Relaxed point defects in Zr2InN (P63/mmc)

Each is one defect in a periodic cell, named by the atoms that it adds and removes. Nearby atoms may have rearranged, and its site needn't be the most stable one. Unless it was free, the lattice is the bulk crystal's, which may come from another functional.

One interstitial Si atom (In18N18SiZr36), relaxed in r2SCAN with the lattice free:
73
Lattice="4.9604 8.5917 0 4.9604 -8.5917 0 0 0 -14.8677" pbc="T T T"
N 0.002 -0.001 -14.842
N 3.291 0.008 -14.839
N 6.633 0.008 -14.839
N 1.654 2.843 -14.839
N 8.27 2.843 -14.839
N 4.962 2.863 -14.838
N 3.325 5.737 -14.839
N 6.599 5.737 -14.839
Zr 4.962 -4.743 -13.66
Zr 3.336 -1.926 -13.66
Zr 6.588 -1.926 -13.66
Zr 4.962 0.953 -13.603
Zr 3.308 3.818 -13.603
Zr 6.616 3.818 -13.603
Zr 1.621 0.934 -13.484
Zr 8.303 0.934 -13.484
Zr 4.962 6.721 -13.484
In 4.962 -6.158 -11.128
In 3.274 -3.84 -11.128
In 6.65 -3.84 -11.128
In 2.111 -1.219 -11.128
In 7.813 -1.219 -11.128
In 4.962 -0.916 -11.128
Si 0.002 -0.001 -11.128
In 3.387 1.953 -11.128
In 6.537 1.953 -11.128
In 4.962 4.681 -11.128
Zr 1.621 0.934 -8.772
Zr 8.303 0.934 -8.772
Zr 4.962 6.721 -8.772
Zr 4.962 0.953 -8.652
Zr 3.308 3.818 -8.652
Zr 6.616 3.818 -8.652
Zr 4.962 -4.743 -8.595
Zr 3.336 -1.926 -8.595
Zr 6.588 -1.926 -8.595
N 0.002 -0.001 -7.413
N 3.291 0.008 -7.416
N 6.633 0.008 -7.416
N 1.654 2.843 -7.416
N 8.27 2.843 -7.416
N 4.962 2.863 -7.417
N 3.325 5.737 -7.416
N 6.599 5.737 -7.416
N 4.962 -2.865 -7.337
Zr 4.962 -6.695 -6.187
Zr 1.645 -0.95 -6.187
Zr 8.279 -0.95 -6.187
Zr 3.303 1.905 -6.178
Zr 6.621 1.905 -6.178
Zr 4.962 4.779 -6.178
Zr 3.299 -3.825 -6.14
Zr 6.625 -3.825 -6.14
Zr 4.962 -0.945 -6.14
In 4.962 -4.786 -3.694
In 3.299 -1.905 -3.694
In 6.625 -1.905 -3.694
In 1.648 0.949 -3.694
In 8.276 0.949 -3.694
In 4.962 0.97 -3.694
In 3.322 3.809 -3.694
In 6.602 3.809 -3.694
In 4.962 6.69 -3.694
Zr 4.962 -6.695 -1.2
Zr 3.299 -3.825 -1.248
Zr 6.625 -3.825 -1.248
Zr 1.645 -0.95 -1.2
Zr 8.279 -0.95 -1.2
Zr 4.962 -0.945 -1.248
Zr 3.303 1.905 -1.209
Zr 6.621 1.905 -1.209
Zr 4.962 4.779 -1.209
N 4.962 -2.865 -0.05
